Relaxed point defects in Cs2Sr3Cl8 (C2/m)

Each is one defect in a periodic cell, named by the atoms that it adds and removes. Nearby atoms may have rearranged, and its site needn't be the most stable one. Unless it was free, the lattice is the bulk crystal's, which may come from another functional.

One interstitial Se atom (Cl40Cs10SeSr15), relaxed in r2SCAN+rVV10 with the lattice free:
66
Lattice="0 -8.8331 0 10.6805 22.0828 -7.0453 8.7705 0 21.0298" pbc="T T T"
Cl 11.283 13.245 -4.119
Cl 11.381 17.661 -3.575
Sr 9.48 10.96 -3.497
Sr 9.48 15.53 -3.497
Cl 7.584 8.828 -3.39
Cl 7.677 13.245 -2.903
Cs 4.946 8.828 -1.23
Cs 13.039 13.245 -1.099
Cl 2.068 -1.939 -0.725
Cl 2.068 1.929 -0.725
Cl 10.11 11.303 -0.72
Cl 10.11 15.187 -0.72
Sr 0.132 -0.005 0.048
Sr 8.133 4.412 -0.015
Cl 6.162 2.477 0.742
Cl 6.162 6.346 0.742
Cs 11.478 17.661 1.135
Cs 3.257 4.412 1.235
Cl 8.685 4.412 2.848
Cl 8.784 8.828 3.257
Sr 6.895 2.124 3.502
Sr 6.895 6.699 3.502
Sr 15.083 15.377 3.514
Sr 15.083 19.946 3.514
Cl 13.188 13.245 3.694
Cl 5.01 -0.005 3.767
Cl 5.114 4.412 4.182
Cl 13.276 17.661 4.155
Cs 10.53 4.412 5.838
Cl 7.631 2.468 6.258
Cl 7.631 6.355 6.259
Cl 15.749 15.711 6.287
Cl 15.749 19.612 6.287
Sr 5.68 4.412 7.043
Sr 13.791 8.828 7.026
Cl 3.714 -6.359 7.795
Cl 3.714 -2.484 7.795
Cl 11.848 6.864 7.785
Cl 11.848 10.793 7.785
Cs 8.93 8.828 8.159
Cs 16.998 13.245 8.258
Cl 6.202 -4.421 9.918
Cl 14.331 8.828 9.898
Cl 6.289 -0.005 10.334
Cl 14.434 13.245 10.498
Sr 12.528 6.545 10.559
Sr 12.528 11.111 10.559
Cl 10.643 4.412 10.796
Cl 10.721 8.828 11.153
Cs 16.155 8.828 12.902
Cs 7.978 -4.421 12.955
Cl 13.204 6.91 13.317
Cl 13.204 10.746 13.317
Sr 11.191 -0.005 14.022
Cl 17.649 11.257 14.738
Cl 17.649 15.233 14.738
Cl 9.174 -1.869 14.82
Cl 9.174 1.859 14.82
Cs 14.82 13.245 14.959
Cl 11.434 4.412 15.72
Cl 11.848 -0.005 16.848
Sr 10.088 -2.284 17.542
Sr 10.088 2.274 17.542
Se 12.399 4.412 17.736
Cl 8.231 -4.421 17.864
Cl 8.306 -0.005 18.23
